Relaxed structures: Pm-3m SrTiO3(110) on Fm-3m PbTe(110)

3 cells of SrTiO3(110) on 2 of PbTe(110), with [1-11] along [001]; the film is strained by −3.7% and −3.7% in the plane and +2.5% along its normal. The learned potential PET-MAD placed the film on the substrate, for up to three pairs of terminations. DFT then relaxed up to 6 Å on each side of the interface, with the rest of the substrate held and the rest of the film rigid, and the same atoms of each slab alone.

The interface (63 O, 20 Pb, 21 Sr, 20 Te and 21 Ti atoms), relaxed in r2SCAN+rVV10:
145
Lattice="0 6.5078 0 -9.2034 0 0 0 0 56" pbc="T T F"
Te -6.905 6.439 6.857
Te -2.303 6.439 6.857
Pb -6.904 3.416 7.034
Pb -2.302 3.416 7.034
Pb -4.602 6.506 8.964
Pb 0 6.506 8.964
Te -4.604 3.228 9.087
Te -0.003 3.228 9.087
Te -6.902 0 11.498
Te -2.301 0 11.498
Pb -6.902 3.254 11.498
Pb -2.301 3.254 11.498
Pb -4.602 0 13.799
Pb 0 0 13.799
Te -4.602 3.254 13.799
Te 0 3.254 13.799
Te -6.902 0 16.099
Te -2.301 0 16.099
Pb -6.902 3.254 16.099
Pb -2.301 3.254 16.099
Pb -4.602 0 18.4
Pb 0 0 18.4
Te -4.602 3.254 18.4
Te 0 3.254 18.4
Te -6.902 0 20.701
Te -2.301 0 20.701
Pb -6.902 3.254 20.701
Pb -2.301 3.254 20.701
Pb -4.602 0 23.002
Pb 0 0 23.002
Te -4.602 3.254 23.002
Te 0 3.254 23.002
Te -2.205 0.014 25.393
Pb -6.865 3.207 25.442
Te -6.981 6.472 25.406
Pb -2.334 3.273 25.454
Te -9.181 3.422 27.417
Pb -9.16 0.468 27.535
Pb -4.629 6.366 27.498
Te -4.626 2.959 27.799
O -4.87 6.226 29.94
O -7.889 1.8 29.974
O -1.86 4.141 30.012
O -1.313 1.472 30.746
O -7.489 5.777 30.75
Ti -8.753 0.706 31.034
Ti -2.604 2.928 31.004
Sr -8.859 3.816 30.976
Sr -5.743 1.738 31.059
O -4.343 3.774 31.115
Ti -5.722 5.097 31.069
Sr -2.732 6.037 31.183
O -3.547 1.565 32.413
O -6.686 3.765 32.377
O -0.476 5.894 32.407
O -8.197 1.54 32.577
O -1.956 3.638 32.581
O -5.229 5.971 32.566
O -2.799 5.913 33.811
Ti -4.25 0.627 33.884
O -5.816 1.665 33.888
Sr -1.193 1.655 33.946
Ti -7.32 2.787 33.864
Sr -4.266 3.832 33.886
Ti -1.177 4.925 33.865
O -8.891 3.798 33.963
Sr -7.356 6.011 33.96
O -8.087 1.659 35.336
O -3.482 1.651 35.269
O -6.557 3.844 35.264
O -1.982 3.843 35.339
O -5.034 6.017 35.332
O -0.465 6.017 35.273
Ti -8.873 0.581 36.712
Sr -5.805 1.665 36.712
O -1.203 1.665 36.712
Ti -2.737 2.75 36.712
Sr -8.873 3.835 36.712
O -4.271 3.835 36.712
Ti -5.805 4.919 36.712
O -7.339 6.004 36.712
Sr -2.737 6.004 36.712
O -8.105 1.665 38.126
O -3.504 1.665 38.126
O -6.572 3.835 38.126
O -1.97 3.835 38.126
O -5.038 6.004 38.126
O -0.436 6.004 38.126
Ti -4.271 0.581 39.54
O -5.805 1.665 39.54
Sr -1.203 1.665 39.54
Ti -7.339 2.75 39.54
O -8.873 3.835 39.54
Sr -4.271 3.835 39.54
Ti -1.203 4.919 39.54
Sr -7.339 6.004 39.54
O -2.737 6.004 39.54
O -8.105 1.665 40.953
O -3.504 1.665 40.953
O -6.572 3.835 40.953
O -1.97 3.835 40.953
O -5.038 6.004 40.953
O -0.436 6.004 40.953
Ti -8.873 0.581 42.367
Sr -5.805 1.665 42.367
O -1.203 1.665 42.367
Ti -2.737 2.75 42.367
Sr -8.873 3.835 42.367
O -4.271 3.835 42.367
Ti -5.805 4.919 42.367
O -7.339 6.004 42.367
Sr -2.737 6.004 42.367
O -8.105 1.665 43.781
O -3.504 1.665 43.781
O -6.572 3.835 43.781
O -1.97 3.835 43.781
O -5.038 6.004 43.781
O -0.436 6.004 43.781
Sr -1.189 1.688 45.148
Sr -4.257 3.857 45.148
Sr -7.325 6.026 45.148
Ti -4.237 0.634 45.209
O -5.822 1.643 45.206
Ti -7.305 2.804 45.209
O -8.889 3.812 45.206
Ti -1.17 4.973 45.209
O -2.754 5.981 45.206
O -8.174 1.566 46.529
O -2.038 3.736 46.529
O -5.106 5.905 46.529
O -3.543 1.611 46.657
O -6.611 3.78 46.657
O -0.475 5.949 46.657
Sr -5.763 1.728 47.937
Sr -8.831 3.897 47.937
Sr -2.696 6.067 47.937
Ti -8.719 0.798 48.1
Ti -2.584 2.967 48.1
Ti -5.651 5.136 48.1
O -1.312 1.511 48.322
O -4.38 3.68 48.322
O -7.447 5.849 48.322
O -7.899 1.962 49.106
O -1.764 4.131 49.106
O -4.832 6.3 49.106

The strained slab of Pm-3m SrTiO3(110) alone (63 O, 21 Sr and 21 Ti atoms), relaxed in r2SCAN+rVV10:
105
Lattice="0 6.5078 0 -9.2034 0 0 0 0 33.6" pbc="T T F"
O -7.901 1.95 7.243
O -1.766 4.118 7.243
O -4.834 6.288 7.243
O -1.315 1.503 8.03
O -4.382 3.673 8.031
O -7.451 5.842 8.03
Ti -8.724 0.786 8.242
Ti -2.589 2.955 8.242
Ti -5.657 5.125 8.242
Sr -5.764 1.718 8.395
Sr -8.832 3.887 8.394
Sr -2.697 6.056 8.394
O -3.543 1.605 9.676
O -6.611 3.775 9.676
O -0.475 5.944 9.676
O -8.177 1.561 9.818
O -2.041 3.729 9.818
O -5.109 5.899 9.818
Ti -4.233 0.63 11.128
O -5.826 1.63 11.128
Ti -7.301 2.799 11.128
O -8.894 3.8 11.129
Ti -1.165 4.969 11.127
O -2.759 5.968 11.127
Sr -1.189 1.681 11.183
Sr -4.256 3.851 11.183
Sr -7.324 6.02 11.183
O -3.493 1.677 12.531
O -6.56 3.846 12.531
O -0.425 6.016 12.531
O -8.091 1.681 12.589
O -1.956 3.851 12.589
O -5.024 6.02 12.589
Ti -8.859 0.596 13.969
Sr -5.791 1.68 13.969
O -1.19 1.68 13.969
Ti -2.724 2.765 13.969
Sr -8.859 3.849 13.969
O -4.258 3.849 13.969
Ti -5.791 4.934 13.969
O -7.325 6.019 13.969
Sr -2.724 6.019 13.969
O -8.092 1.68 15.383
O -3.491 1.68 15.383
O -6.558 3.849 15.383
O -1.957 3.849 15.383
O -5.024 6.019 15.383
O -0.423 6.019 15.383
Ti -4.258 0.596 16.797
O -5.791 1.68 16.797
Sr -1.19 1.68 16.797
Ti -7.325 2.765 16.797
O -8.859 3.849 16.797
Sr -4.258 3.849 16.797
Ti -1.19 4.934 16.797
Sr -7.325 6.019 16.797
O -2.724 6.019 16.797
O -8.092 1.68 18.21
O -3.491 1.68 18.21
O -6.558 3.849 18.21
O -1.957 3.849 18.21
O -5.024 6.019 18.21
O -0.423 6.019 18.21
Ti -8.859 0.596 19.624
Sr -5.791 1.68 19.624
O -1.19 1.68 19.624
Ti -2.724 2.765 19.624
Sr -8.859 3.849 19.624
O -4.258 3.849 19.624
Ti -5.791 4.934 19.624
O -7.325 6.019 19.624
Sr -2.724 6.019 19.624
O -8.092 1.68 21.038
O -3.491 1.68 21.038
O -6.558 3.849 21.038
O -1.957 3.849 21.038
O -5.024 6.019 21.038
O -0.423 6.019 21.038
Sr -1.176 1.703 22.405
Sr -4.244 3.872 22.405
Sr -7.312 6.041 22.405
Ti -4.224 0.649 22.466
O -5.808 1.658 22.464
Ti -7.292 2.819 22.466
O -8.876 3.827 22.464
Ti -1.156 4.988 22.466
O -2.741 5.996 22.464
O -8.16 1.581 23.786
O -2.025 3.751 23.786
O -5.093 5.92 23.786
O -3.53 1.626 23.914
O -6.598 3.795 23.914
O -0.462 5.964 23.914
Sr -5.75 1.743 25.194
Sr -8.818 3.912 25.194
Sr -2.682 6.082 25.194
Ti -8.706 0.813 25.358
Ti -2.57 2.982 25.358
Ti -5.638 5.151 25.358
O -1.299 1.526 25.579
O -4.367 3.695 25.579
O -7.434 5.864 25.579
O -7.886 1.976 26.363
O -1.75 4.146 26.363
O -4.818 6.315 26.363
